Relaxed structures from a DFT study of Ta substituting for Ti at the (011) twin boundary in C54 TiSi2

They can include metastable forms and reference structures, such as a clean host or a free molecule. Learned potentials proposed many of the starting structures, and made any amorphous part.

A periodic cell (Si64TaTi31), relaxed in r2SCAN:
96
Lattice="9.5577 0 0 4.7789 8.228 8.5215 4.7789 -8.228 8.5215" pbc="T T T"
Si 3.583 -0.721 2.129
Si 8.362 -0.711 2.129
Si 1.194 0.723 2.13
Si 5.971 0.722 2.131
Ti 3.582 2.054 2.128
Ti 8.361 2.054 2.128
Ti 2.392 -4.107 4.262
Si 4.78 -2.779 4.261
Si 9.559 -2.776 4.262
Si 7.167 -1.334 4.261
Si 11.946 -1.334 4.261
Ti 4.778 0.004 4.262
Ti 9.558 0.003 4.262
Si 2.387 1.336 4.257
Si 7.167 1.335 4.258
Si 4.777 2.779 4.259
Si 9.555 2.78 4.26
Ti 11.946 4.117 4.262
Ti 5.97 -6.173 6.393
Si 8.358 -4.835 6.393
Si 13.141 -4.837 6.391
Si 5.973 -3.392 6.389
Si 10.753 -3.388 6.393
Ti 3.583 -2.062 6.388
Ti 8.362 -2.058 6.391
Si 5.975 -0.726 6.388
Si 10.753 -0.722 6.391
Si 8.361 0.723 6.39
Si 13.135 0.721 6.388
Ti 5.973 2.055 6.385
Ti 10.749 2.052 6.385
Si 3.588 3.393 6.387
Si 8.362 3.391 6.388
Si 5.97 4.836 6.392
Si 10.748 4.84 6.389
Ti 8.36 6.165 6.39
Ti 7.167 -8.224 8.521
Ti 11.945 -8.226 8.521
Si 9.557 -6.892 8.522
Si 14.335 -6.893 8.521
Si 7.165 -5.449 8.523
Si 11.945 -5.448 8.522
Ti 4.779 -4.11 8.521
Ti 9.557 -4.111 8.521
Si 7.168 -2.779 8.52
Si 11.947 -2.779 8.52
Si 4.779 -1.337 8.518
Si 9.558 -1.334 8.519
Ti 7.171 -0.001 8.52
Ti 11.95 0.008 8.526
Si 4.799 1.304 8.503
Si 9.554 1.337 8.518
Si 7.168 2.777 8.519
Si 11.923 2.811 8.504
Ti 9.552 4.121 8.52
Ti 14.331 4.113 8.526
Si 7.164 5.448 8.518
Si 11.943 5.451 8.517
Si 9.554 6.894 8.521
Si 14.333 6.894 8.521
Ti 10.751 -2.06 10.649
Si 10.732 0.716 10.65
Ti 8.361 2.054 10.65
Ta 13.14 2.055 10.65
Si 5.991 3.398 10.649
Ti 5.971 6.168 10.649
Si 5.974 -4.837 10.651
Si 10.751 -4.837 10.65
Si 8.361 -3.393 10.652
Si 13.14 -3.403 10.652
Ti 15.529 -2.06 10.651
Si 8.363 -0.732 10.65
Si 13.141 -0.74 10.65
Si 5.99 0.715 10.653
Si 10.733 3.398 10.653
Si 8.361 4.846 10.652
Si 13.14 4.854 10.652
Ti 10.751 6.168 10.651
Ti 11.945 -4.11 12.783
Si 9.555 -2.78 12.781
Si 14.334 -2.78 12.781
Si 11.942 -1.337 12.784
Si 16.721 -1.334 12.783
Ti 9.552 -0.001 12.784
Ti 14.331 0.008 12.778
Si 7.169 1.338 12.783
Si 11.925 1.304 12.798
Si 9.553 2.777 12.784
Si 14.356 2.811 12.799
Ti 11.95 4.113 12.778
Ti 8.36 -2.058 14.909
Si 10.749 -0.726 14.913
Si 15.529 -0.723 14.91
Si 13.145 0.721 14.915
Si 17.919 0.723 14.914
Ti 15.531 2.052 14.914

A periodic cell (Si128TaTi63), relaxed in r2SCAN with the first 40 atoms held:
192
Lattice="9.5577 5.9227 0 -9.5577 5.9227 0 0 0 23.9105" pbc="T T T"
Ti -0.637 1.711 0
Ti -4.143 4.672 0
Ti 0.637 4.673 0
Ti 5.416 4.672 0
Ti -5.416 7.634 0
Ti -0.637 7.634 0
Ti 4.142 7.634 0
Ti 0.637 10.595 0
Si -3 2.649 1.154
Si 1.779 2.649 1.154
Si -6.558 5.611 1.154
Si -1.779 5.611 1.154
Si 3 5.611 1.154
Si 7.779 5.611 1.154
Si -3 8.572 1.154
Si 1.779 8.572 1.154
Si 0.604 0.649 1.992
Si -5.383 3.61 1.992
Si -0.604 3.61 1.992
Si 4.175 3.611 1.992
Si -4.175 6.572 1.992
Si 0.604 6.572 1.992
Si 5.383 6.572 1.992
Si -0.604 9.533 1.992
Si 0.604 0.649 21.918
Si -5.383 3.61 21.918
Si -0.604 3.61 21.918
Si 4.175 3.611 21.918
Si -4.175 6.572 21.918
Si 0.604 6.572 21.918
Si 5.383 6.572 21.918
Si -0.604 9.533 21.918
Si -3 2.649 22.756
Si 1.779 2.649 22.756
Si -6.558 5.611 22.756
Si -1.779 5.611 22.756
Si 3 5.611 22.756
Si 7.779 5.611 22.756
Si -3 8.572 22.756
Si 1.779 8.572 22.756
Ti -1.779 1.574 3.029
Ti -3.001 4.535 3.027
Ti 1.778 4.535 3.027
Ti 6.557 4.534 3.025
Ti -6.558 7.498 3.028
Ti -1.779 7.497 3.028
Ti 3 7.497 3.028
Ti 1.778 10.457 3.027
Si 0.589 2.506 3.979
Si -5.37 5.467 3.978
Si -0.589 5.467 3.977
Si 4.189 5.465 3.977
Si -4.191 8.429 3.978
Si 0.589 8.428 3.98
Si 5.367 8.431 3.979
Si -0.588 11.389 3.974
Si -1.788 3.521 5.021
Si 2.989 3.52 5.022
Si -7.772 6.48 5.021
Si -2.992 6.473 5.015
Si 1.785 6.48 5.022
Si 6.561 6.481 5.02
Si -1.787 9.441 5.018
Si 2.989 9.443 5.022
Ti -0.598 1.481 5.976
Ti -4.185 4.441 5.979
Ti 0.594 4.44 5.979
Ti 5.375 4.44 5.982
Ti -5.376 7.401 5.976
Ti -0.599 7.399 5.979
Ti 4.179 7.401 5.972
Ti 0.595 10.361 5.974
Si -2.989 2.401 6.929
Si 1.781 2.396 6.928
Si -6.573 5.362 6.931
Si -1.792 5.358 6.933
Si 2.986 5.363 6.934
Si 7.786 5.351 6.9
Si -2.995 8.308 6.918
Si 1.789 8.318 6.927
Si 0.588 0.449 7.975
Si -5.377 3.416 7.973
Si -0.593 3.413 7.977
Si 4.167 3.406 7.966
Si -4.196 6.371 7.978
Si 0.586 6.373 7.978
Si 5.343 6.411 7.987
Si -0.575 9.326 7.97
Ti -1.786 1.379 8.927
Ti -3.004 4.343 8.928
Ti 1.773 4.343 8.929
Ta 6.553 4.345 8.932
Ti -6.565 7.302 8.926
Ti -1.786 7.31 8.926
Ti 2.992 7.309 8.931
Ti 1.777 10.266 8.929
Si 0.599 2.304 9.961
Si -5.387 5.264 9.963
Si -0.607 5.266 9.959
Si 4.152 5.268 9.969
Si -4.199 8.197 9.955
Si 0.602 8.229 9.964
Si 5.372 8.233 9.959
Si -0.589 11.198 9.967
Si -1.781 3.27 10.802
Si 2.99 3.264 10.804
Si -7.774 6.232 10.809
Si -2.992 6.228 10.806
Si 1.771 6.233 10.806
Si 6.553 6.256 10.819
Si -1.746 9.189 10.829
Si 2.993 9.191 10.806
Ti -0.641 1.243 11.958
Ti -4.145 4.206 11.956
Ti 0.633 4.206 11.956
Ti 5.415 4.203 11.953
Ti -5.42 7.164 11.963
Ti -0.638 7.16 11.962
Ti 4.138 7.163 11.959
Ti 0.634 10.13 11.96
Si -1.781 3.269 13.11
Si 2.998 3.269 13.111
Si -7.782 6.228 13.114
Si -3.003 6.227 13.114
Si 1.776 6.227 13.113
Si 6.552 6.221 13.121
Si -1.779 9.191 13.124
Si 2.998 9.19 13.113
Si 0.6 2.306 13.952
Si -5.386 5.266 13.952
Si -0.606 5.265 13.954
Si 4.172 5.264 13.951
Si -4.178 8.229 13.953
Si 0.603 8.228 13.953
Si 5.38 8.228 13.951
Si -0.605 11.191 13.955
Ti -1.781 1.383 14.984
Ti -3.003 4.341 14.986
Ti 1.776 4.341 14.986
Ti 6.554 4.34 14.991
Ti -6.559 7.306 14.983
Ti -1.781 7.304 14.985
Ti 2.998 7.305 14.984
Ti 1.777 10.264 14.988
Si 0.588 0.449 15.938
Si -5.371 3.409 15.938
Si -0.592 3.409 15.938
Si 4.187 3.409 15.938
Si -4.192 6.371 15.938
Si 0.588 6.371 15.938
Si 5.366 6.372 15.938
Si -0.591 9.331 15.94
Si -2.993 2.397 16.98
Si 1.786 2.398 16.98
Si -6.568 5.357 16.982
Si -1.79 5.357 16.982
Si 2.989 5.358 16.982
Si 7.769 5.358 16.982
Si -2.993 8.319 16.982
Si 1.786 8.32 16.981
Ti -0.597 1.475 17.937
Ti -4.184 4.441 17.933
Ti 0.595 4.441 17.933
Ti 5.374 4.441 17.933
Ti -5.376 7.397 17.937
Ti -0.597 7.397 17.937
Ti 4.182 7.397 17.937
Ti 0.595 10.364 17.933
Si -1.788 3.518 18.889
Si 2.991 3.518 18.889
Si -7.77 6.481 18.888
Si -2.992 6.481 18.888
Si 1.787 6.481 18.888
Si 6.566 6.481 18.888
Si -1.788 9.441 18.89
Si 2.991 9.441 18.889
Si 0.589 2.506 19.932
Si -5.368 5.467 19.932
Si -0.59 5.467 19.932
Si 4.189 5.467 19.932
Si -4.189 8.429 19.932
Si 0.589 8.429 19.932
Si 5.368 8.429 19.932
Si -0.59 11.39 19.932
Ti -1.778 1.574 20.883
Ti -3 4.533 20.885
Ti 1.778 4.533 20.885
Ti 6.558 4.533 20.885
Ti -6.557 7.497 20.882
Ti -1.778 7.497 20.883
Ti 3.001 7.497 20.882
Ti 1.779 10.456 20.885

A periodic cell (Si128TaTi63), relaxed in r2SCAN with the first 40 atoms held:
192
Lattice="9.5577 5.9227 0 -9.5577 5.9227 0 0 0 23.9105" pbc="T T T"
Ti -0.637 1.711 0
Ti -4.143 4.672 0
Ti 0.637 4.673 0
Ti 5.416 4.672 0
Ti -5.416 7.634 0
Ti -0.637 7.634 0
Ti 4.142 7.634 0
Ti 0.637 10.595 0
Si -3 2.649 1.154
Si 1.779 2.649 1.154
Si -6.558 5.611 1.154
Si -1.779 5.611 1.154
Si 3 5.611 1.154
Si 7.779 5.611 1.154
Si -3 8.572 1.154
Si 1.779 8.572 1.154
Si 0.604 0.649 1.992
Si -5.383 3.61 1.992
Si -0.604 3.61 1.992
Si 4.175 3.611 1.992
Si -4.175 6.572 1.992
Si 0.604 6.572 1.992
Si 5.383 6.572 1.992
Si -0.604 9.533 1.992
Si 0.604 0.649 21.918
Si -5.383 3.61 21.918
Si -0.604 3.61 21.918
Si 4.175 3.611 21.918
Si -4.175 6.572 21.918
Si 0.604 6.572 21.918
Si 5.383 6.572 21.918
Si -0.604 9.533 21.918
Si -3 2.649 22.756
Si 1.779 2.649 22.756
Si -6.558 5.611 22.756
Si -1.779 5.611 22.756
Si 3 5.611 22.756
Si 7.779 5.611 22.756
Si -3 8.572 22.756
Si 1.779 8.572 22.756
Ti -1.779 1.574 3.028
Ti -3 4.534 3.027
Ti 1.779 4.534 3.027
Ti 6.557 4.534 3.027
Ti -6.558 7.497 3.028
Ti -1.779 7.497 3.028
Ti 3 7.497 3.028
Ti 1.778 10.457 3.027
Si 0.589 2.506 3.98
Si -5.369 5.467 3.978
Si -0.59 5.466 3.977
Si 4.189 5.466 3.978
Si -4.19 8.428 3.98
Si 0.589 8.429 3.98
Si 5.368 8.428 3.98
Si -0.59 11.389 3.978
Si -1.789 3.519 5.023
Si 2.99 3.518 5.023
Si -7.771 6.479 5.022
Si -2.992 6.48 5.023
Si 1.787 6.479 5.021
Si 6.565 6.48 5.022
Si -1.789 9.441 5.023
Si 2.99 9.442 5.022
Ti -0.598 1.476 5.977
Ti -4.185 4.44 5.978
Ti 0.594 4.441 5.979
Ti 5.373 4.439 5.978
Ti -5.376 7.399 5.977
Ti -0.598 7.399 5.974
Ti 4.181 7.399 5.976
Ti 0.594 10.362 5.978
Si -2.994 2.397 6.931
Si 1.786 2.397 6.93
Si -6.57 5.359 6.931
Si -1.791 5.36 6.931
Si 2.987 5.36 6.933
Si 7.767 5.36 6.93
Si -2.993 8.319 6.931
Si 1.787 8.319 6.928
Si 0.587 0.45 7.977
Si -5.371 3.41 7.973
Si -0.593 3.403 7.967
Si 4.184 3.41 7.973
Si -4.191 6.372 7.976
Si 0.587 6.373 7.974
Si 5.365 6.374 7.975
Si -0.596 9.333 7.972
Ti -1.782 1.381 8.928
Ti -3.002 4.343 8.929
Ti 1.773 4.341 8.93
Ti 6.551 4.342 8.92
Ti -6.561 7.304 8.928
Ti -1.778 7.305 8.933
Ti 2.997 7.305 8.926
Ti 1.777 10.267 8.928
Si 0.619 8.223 9.937
Si 0.598 2.304 9.963
Si -5.389 5.264 9.959
Si -0.61 5.258 9.959
Si 4.175 5.264 9.956
Si -4.185 8.229 9.96
Si 5.376 8.229 9.961
Si -0.604 11.188 9.962
Si -1.788 3.261 10.803
Si 2.997 3.266 10.803
Si -7.784 6.23 10.803
Si -3.011 6.229 10.803
Si 1.791 6.227 10.806
Si 6.553 6.23 10.801
Si -1.811 9.21 10.804
Si 3.001 9.191 10.802
Ti -0.641 1.241 11.957
Ti -4.151 4.206 11.955
Ti 0.626 4.208 11.955
Ti 5.408 4.211 11.955
Ti -5.42 7.162 11.957
Ta -0.633 7.171 11.956
Ti 4.139 7.161 11.957
Ti 0.628 10.117 11.955
Si -1.787 3.262 13.109
Si 2.997 3.267 13.109
Si -7.785 6.228 13.109
Si -3.012 6.228 13.109
Si 1.791 6.225 13.106
Si 6.552 6.23 13.111
Si -1.81 9.211 13.107
Si 3.002 9.192 13.109
Si 0.599 2.304 13.948
Si -0.605 11.189 13.949
Si -5.39 5.265 13.952
Si -0.611 5.259 13.951
Si 4.174 5.266 13.955
Si -4.185 8.229 13.951
Si 0.62 8.223 13.974
Si 5.377 8.229 13.95
Ti -1.782 1.382 14.981
Ti -3.002 4.343 14.983
Ti 1.772 4.34 14.982
Ti 6.55 4.342 14.992
Ti -6.561 7.305 14.981
Ti -1.778 7.306 14.976
Ti 2.997 7.306 14.983
Ti 1.776 10.267 14.984
Si 0.586 0.449 15.935
Si -5.371 3.409 15.937
Si -0.593 3.402 15.944
Si 4.184 3.409 15.938
Si -4.192 6.372 15.937
Si 0.586 6.372 15.938
Si 5.364 6.374 15.937
Si -0.596 9.332 15.939
Si -2.994 2.398 16.979
Si 1.786 2.397 16.98
Si -6.57 5.357 16.98
Si -1.791 5.358 16.981
Si 2.987 5.359 16.979
Si 7.767 5.359 16.981
Si -2.993 8.319 16.979
Si 1.787 8.32 16.982
Ti -0.597 1.475 17.935
Ti -4.185 4.442 17.931
Ti 0.594 4.442 17.93
Ti 5.373 4.441 17.931
Ti -5.376 7.397 17.935
Ti -0.598 7.397 17.938
Ti 4.181 7.398 17.936
Ti 0.594 10.364 17.931
Si -1.789 3.518 18.888
Si 2.99 3.518 18.888
Si -7.771 6.481 18.887
Si -2.992 6.481 18.887
Si 1.787 6.481 18.888
Si 6.565 6.481 18.888
Si -1.789 9.44 18.889
Si 2.991 9.441 18.889
Si 0.589 2.507 19.93
Si -5.369 5.467 19.932
Si -0.59 5.466 19.932
Si 4.189 5.466 19.931
Si -4.19 8.43 19.931
Si 0.589 8.43 19.931
Si 5.368 8.43 19.931
Si -0.59 11.39 19.931
Ti -1.779 1.575 20.882
Ti -3 4.533 20.885
Ti 1.779 4.533 20.885
Ti 6.557 4.533 20.885
Ti -6.557 7.498 20.882
Ti -1.779 7.497 20.882
Ti 3.001 7.497 20.882
Ti 1.778 10.456 20.885

A slab (Si128TaTi63), relaxed in r2SCAN with the first 40 atoms held:
192
Lattice="9.5577 5.9227 0 -9.5577 5.9227 0 0 0 36.36" pbc="T T F"
Si 0.636 0.672 14.702
Si -5.349 3.63 14.705
Si -0.57 3.63 14.705
Si 4.209 3.63 14.705
Si -4.143 6.595 14.702
Si 0.636 6.595 14.702
Si 5.415 6.595 14.702
Si -0.57 9.553 14.705
Si -2.964 2.669 15.547
Si 1.815 2.669 15.547
Si -6.527 5.633 15.548
Si -1.748 5.633 15.548
Si 3.031 5.633 15.548
Si 7.81 5.633 15.548
Si -2.964 8.592 15.547
Si 1.815 8.592 15.547
Ti -0.604 1.732 16.701
Ti -4.108 4.691 16.7
Ti 0.671 4.692 16.7
Ti 5.45 4.691 16.7
Ti -5.383 7.656 16.701
Ti -0.604 7.655 16.701
Ti 4.175 7.655 16.701
Ti 0.671 10.614 16.7
Si -2.963 2.673 17.856
Si 1.816 2.673 17.856
Si -6.526 5.635 17.856
Si -1.747 5.635 17.856
Si 3.032 5.635 17.856
Si 7.811 5.635 17.856
Si -2.963 8.596 17.856
Si 1.816 8.596 17.856
Si 0.637 0.671 18.694
Si -5.348 3.632 18.695
Si -0.569 3.632 18.695
Si 4.21 3.632 18.695
Si -4.142 6.594 18.694
Si 0.637 6.594 18.694
Si 5.416 6.594 18.694
Si -0.569 9.555 18.695
Si -0.213 3.077 6.5
Si 4.566 3.078 6.5
Si -0.213 9 6.5
Si 4.565 9.001 6.5
Si -5.43 5.34 6.907
Si -0.651 5.34 6.907
Si 4.127 5.34 6.907
Si -0.651 11.262 6.907
Ti -2.951 4.286 7.747
Ti 1.828 4.286 7.747
Ti 6.607 4.286 7.747
Ti 1.828 10.208 7.747
Ti -1.767 1.413 7.802
Ti -6.546 7.336 7.802
Ti -1.767 7.336 7.802
Ti 3.011 7.336 7.802
Si -8.89 6.335 8.734
Si -4.11 6.335 8.734
Si 0.668 6.335 8.734
Si 5.447 6.335 8.734
Si -5.333 3.397 8.818
Si -0.554 3.397 8.819
Si 4.225 3.397 8.819
Si -0.554 9.319 8.818
Si -2.967 2.441 9.728
Si 1.812 2.441 9.728
Si -6.502 5.354 9.726
Si -1.723 5.354 9.726
Si 3.056 5.354 9.726
Si 7.835 5.354 9.726
Si -2.967 8.364 9.728
Si 1.812 8.364 9.728
Ti -0.564 1.477 10.704
Ti -4.131 4.471 10.728
Ti 0.648 4.471 10.729
Ti 5.427 4.471 10.729
Ti -5.343 7.4 10.704
Ti -0.564 7.4 10.704
Ti 4.214 7.4 10.704
Ti 0.648 10.394 10.729
Si -1.753 3.527 11.686
Si 3.026 3.527 11.686
Si -7.726 6.507 11.669
Si -2.947 6.507 11.669
Si 1.831 6.507 11.669
Si 6.61 6.507 11.669
Si -1.753 9.45 11.686
Si 3.026 9.45 11.686
Si 0.622 2.517 12.719
Si -5.333 5.48 12.723
Si -0.554 5.48 12.723
Si 4.224 5.48 12.724
Si -4.157 8.44 12.719
Si 0.622 8.44 12.719
Si 5.401 8.44 12.719
Si -0.554 11.403 12.723
Ti -1.749 1.593 13.671
Ti -2.965 4.554 13.672
Ti 1.814 4.553 13.672
Ti 6.593 4.553 13.672
Ti -6.528 7.516 13.67
Ti -1.749 7.516 13.671
Ti 3.03 7.516 13.671
Ti 1.814 10.476 13.672
Ti -1.745 1.595 19.73
Ti -2.966 4.557 19.728
Ti 1.813 4.556 19.728
Ti 6.591 4.556 19.726
Ti -6.524 7.518 19.73
Ti -1.744 7.518 19.73
Ti 3.035 7.518 19.73
Ti 1.813 10.479 19.727
Si 0.623 2.53 20.684
Si -5.335 5.488 20.682
Si -0.554 5.488 20.682
Si 4.224 5.486 20.681
Si -4.156 8.452 20.682
Si 0.624 8.451 20.683
Si 5.401 8.454 20.683
Si -0.554 11.41 20.678
Si -1.755 3.543 21.725
Si 3.023 3.541 21.726
Si -7.738 6.498 21.721
Si -2.958 6.49 21.715
Si 1.82 6.497 21.722
Si 6.595 6.498 21.72
Si -1.755 9.462 21.721
Si 3.023 9.464 21.724
Ti -0.562 1.5 22.679
Ti -4.153 4.46 22.683
Ti 0.625 4.46 22.684
Ti 5.406 4.461 22.687
Ti -5.341 7.421 22.679
Ti -0.563 7.418 22.68
Ti 4.215 7.42 22.675
Ti 0.628 10.381 22.677
Si -2.95 2.424 23.635
Si 1.819 2.418 23.632
Si -6.542 5.383 23.64
Si -1.761 5.381 23.643
Si 3.016 5.385 23.643
Si 7.816 5.371 23.61
Si -2.955 8.333 23.623
Si 1.828 8.342 23.631
Si 0.631 0.454 24.67
Si -5.339 3.44 24.684
Si -0.56 3.438 24.689
Si 4.203 3.431 24.679
Si -4.149 6.375 24.67
Si 0.631 6.38 24.671
Si 5.391 6.412 24.681
Si -0.536 9.352 24.68
Ti -1.748 1.405 25.634
Ti -6.528 7.328 25.632
Ti -1.748 7.343 25.637
Ti 3.03 7.338 25.634
Ti -2.957 4.339 25.657
Ti 1.817 4.338 25.656
Ta 6.602 4.336 25.66
Ti 1.824 10.262 25.66
Si 0.66 2.294 26.637
Si -5.359 5.302 26.637
Si -0.581 5.302 26.63
Si 4.178 5.308 26.636
Si -4.139 8.181 26.626
Si 0.666 8.22 26.641
Si 5.436 8.223 26.634
Si -0.563 11.232 26.647
Si -7.72 6.262 27.549
Si -2.937 6.257 27.548
Si 1.828 6.261 27.543
Si -1.727 3.275 27.63
Si 3.053 3.272 27.625
Si 6.607 6.284 27.555
Si 3.057 9.196 27.631
Si -1.696 9.207 27.668
Ti -0.573 1.224 28.614
Ti -4.159 4.277 28.563
Ti 0.619 4.275 28.558
Ti 5.397 4.278 28.55
Ti -5.347 7.146 28.617
Ti -0.566 7.139 28.616
Ti 4.218 7.143 28.614
Ti 0.633 10.198 28.569
Si -3.045 2.292 29.474
Si 1.73 2.282 29.456
Si -3.053 8.207 29.458
Si 1.736 8.196 29.461
Si -7.383 5.947 29.871
Si -2.61 5.948 29.87
Si 2.176 5.935 29.861
Si 6.933 5.944 29.868

A slab (Si128TaTi63), relaxed in r2SCAN with the first 40 atoms held:
192
Lattice="9.5577 5.9227 0 -9.5577 5.9227 0 0 0 36.36" pbc="T T F"
Si 0.636 0.672 14.702
Si -5.349 3.63 14.705
Si -0.57 3.63 14.705
Si 4.209 3.63 14.705
Si -4.143 6.595 14.702
Si 0.636 6.595 14.702
Si 5.415 6.595 14.702
Si -0.57 9.553 14.705
Si -2.964 2.669 15.547
Si 1.815 2.669 15.547
Si -6.527 5.633 15.548
Si -1.748 5.633 15.548
Si 3.031 5.633 15.548
Si 7.81 5.633 15.548
Si -2.964 8.592 15.547
Si 1.815 8.592 15.547
Ti -0.604 1.732 16.701
Ti -4.108 4.691 16.7
Ti 0.671 4.692 16.7
Ti 5.45 4.691 16.7
Ti -5.383 7.656 16.701
Ti -0.604 7.655 16.701
Ti 4.175 7.655 16.701
Ti 0.671 10.614 16.7
Si -2.963 2.673 17.856
Si 1.816 2.673 17.856
Si -6.526 5.635 17.856
Si -1.747 5.635 17.856
Si 3.032 5.635 17.856
Si 7.811 5.635 17.856
Si -2.963 8.596 17.856
Si 1.816 8.596 17.856
Si 0.637 0.671 18.694
Si -5.348 3.632 18.695
Si -0.569 3.632 18.695
Si 4.21 3.632 18.695
Si -4.142 6.594 18.694
Si 0.637 6.594 18.694
Si 5.416 6.594 18.694
Si -0.569 9.555 18.695
Si -0.214 3.078 6.499
Si 4.565 3.077 6.499
Si -0.214 9.001 6.499
Si 4.565 9.001 6.499
Si -5.43 5.34 6.906
Si -0.652 5.34 6.906
Si 4.127 5.34 6.907
Si -0.651 11.263 6.906
Ti -2.951 4.286 7.747
Ti 1.828 4.286 7.747
Ti 6.607 4.286 7.747
Ti 1.828 10.209 7.747
Ti -1.768 1.413 7.801
Ti -6.547 7.336 7.801
Ti -1.768 7.336 7.801
Ti 3.011 7.336 7.801
Si -8.89 6.335 8.734
Si -4.111 6.335 8.734
Si 0.668 6.335 8.734
Si 5.447 6.335 8.734
Si -5.333 3.397 8.818
Si -0.554 3.397 8.818
Si 4.225 3.397 8.818
Si -0.554 9.319 8.818
Si -2.967 2.441 9.727
Si 1.812 2.441 9.727
Si -6.502 5.354 9.726
Si -1.723 5.354 9.726
Si 3.055 5.354 9.726
Si 7.834 5.354 9.726
Si -2.967 8.364 9.727
Si 1.812 8.363 9.727
Ti -0.564 1.477 10.704
Ti -4.131 4.471 10.728
Ti 0.647 4.471 10.728
Ti 5.426 4.471 10.728
Ti -5.343 7.4 10.704
Ti -0.564 7.4 10.704
Ti 4.214 7.4 10.704
Ti 0.647 10.394 10.728
Si -1.753 3.527 11.686
Si 3.026 3.527 11.686
Si -7.726 6.507 11.669
Si -2.948 6.507 11.669
Si 1.831 6.507 11.669
Si 6.61 6.507 11.669
Si -1.753 9.45 11.686
Si 3.026 9.45 11.686
Si 0.621 2.518 12.719
Si -5.333 5.48 12.723
Si -0.554 5.48 12.723
Si 4.225 5.48 12.723
Si -4.157 8.44 12.719
Si 0.621 8.44 12.719
Si 5.4 8.44 12.719
Si -0.554 11.403 12.723
Ti -1.749 1.593 13.671
Ti -2.965 4.554 13.672
Ti 1.814 4.553 13.672
Ti 6.593 4.554 13.672
Ti -6.528 7.516 13.67
Ti -1.749 7.516 13.671
Ti 3.03 7.516 13.671
Ti 1.814 10.476 13.672
Ti -1.744 1.595 19.729
Ti -2.966 4.557 19.727
Ti 1.813 4.557 19.728
Ti 6.592 4.557 19.728
Ti -6.523 7.518 19.727
Ti -1.744 7.518 19.73
Ti 3.034 7.518 19.73
Ti 1.813 10.48 19.729
Si 0.622 2.529 20.68
Si -5.333 5.488 20.681
Si -0.555 5.488 20.681
Si 4.224 5.49 20.681
Si -4.155 8.45 20.683
Si 0.622 8.451 20.684
Si 5.403 8.452 20.684
Si -0.555 11.409 20.682
Si -1.755 3.541 21.724
Si 3.028 3.542 21.723
Si -7.738 6.497 21.719
Si -2.957 6.498 21.722
Si 1.82 6.499 21.721
Si 6.601 6.498 21.721
Si -1.754 9.463 21.725
Si 3.023 9.456 21.719
Ti -0.563 1.495 22.676
Ti -4.153 4.462 22.682
Ti 0.626 4.464 22.681
Ti 5.407 4.462 22.678
Ti -5.342 7.419 22.683
Ti -0.562 7.42 22.681
Ti 4.217 7.42 22.681
Ti 0.627 10.382 22.684
Si -2.951 2.424 23.635
Si 1.805 2.413 23.601
Si -6.539 5.37 23.629
Si -1.755 5.379 23.637
Si 3.014 5.385 23.64
Si 7.794 5.379 23.637
Si -2.95 8.348 23.637
Si 1.825 8.343 23.637
Si 0.617 0.45 24.669
Si -5.333 3.435 24.687
Si -0.556 3.434 24.682
Si 4.245 3.474 24.696
Si -4.127 6.375 24.662
Si 0.634 6.379 24.673
Si 5.415 6.384 24.671
Si -0.555 9.36 24.689
Ti -1.745 1.411 25.636
Ta -6.523 7.335 25.638
Ti -1.74 7.332 25.634
Ti 3.035 7.333 25.635
Ti -2.952 4.336 25.654
Ti 1.827 4.333 25.658
Ti 6.607 4.344 25.659
Ti 1.827 10.266 25.657
Si 0.64 2.304 26.641
Si -5.336 5.272 26.626
Si -0.576 5.303 26.637
Si 4.205 5.309 26.635
Si -4.094 8.223 26.639
Si 0.665 8.218 26.636
Si 5.443 8.218 26.639
Si -0.579 11.227 26.641
Si -2.944 6.254 27.54
Si 1.83 6.259 27.542
Si 6.611 6.261 27.544
Si -1.731 3.282 27.635
Si -7.76 6.26 27.579
Si -1.72 9.2 27.632
Si 3.048 9.196 27.63
Si 3.054 3.291 27.652
Ti -0.577 1.233 28.615
Ti -4.166 4.276 28.573
Ti 0.624 4.266 28.559
Ti 5.403 4.27 28.559
Ti -0.567 7.148 28.612
Ti 4.211 7.149 28.612
Ti -5.339 7.15 28.604
Ti 0.615 10.191 28.57
Si -3.049 2.279 29.461
Si 1.738 2.257 29.466
Si -3.035 8.206 29.462
Si 1.737 8.197 29.462
Si -7.33 5.914 29.87
Si -2.61 5.944 29.861
Si 2.177 5.933 29.86
Si 6.949 5.939 29.863
